Relaxed crystal structures

Sr2H3 (P63/mmc), relaxed in r2SCAN:
{"group": "P6_3/mmc", "cell": {"a": 8.259, "c": 5.77}, "sites": [["Sr", "2c", "1/3", "2/3", 0.25], ["Sr", "6h", 0.8265, 0.653, 0.25], ["H", "6g", 0.5, 0, 0], ["H", "6h", 0.1624, 0.3248, 0.25]]}

Sr3H5 (P63/mcm), relaxed in r2SCAN:
{"group": "P6_3/mcm", "cell": {"a": 7.2, "c": 5.771}, "sites": [["Sr", "6g", 0.3441, 0, 0.25], ["H", "4d", "1/3", "2/3", 0], ["H", "6g", 0.6784, 0, 0.25]]}

Sr3H5 (P63/mcm), no spin, relaxed in r2SCAN:
{"group": "P6_3/mcm", "cell": {"a": 7.255, "c": 5.607}, "sites": [["Sr", "6g", 0.3444, 0, 0.25], ["H", "4d", "1/3", "2/3", 0], ["H", "6g", 0.6769, 0, 0.25]]}
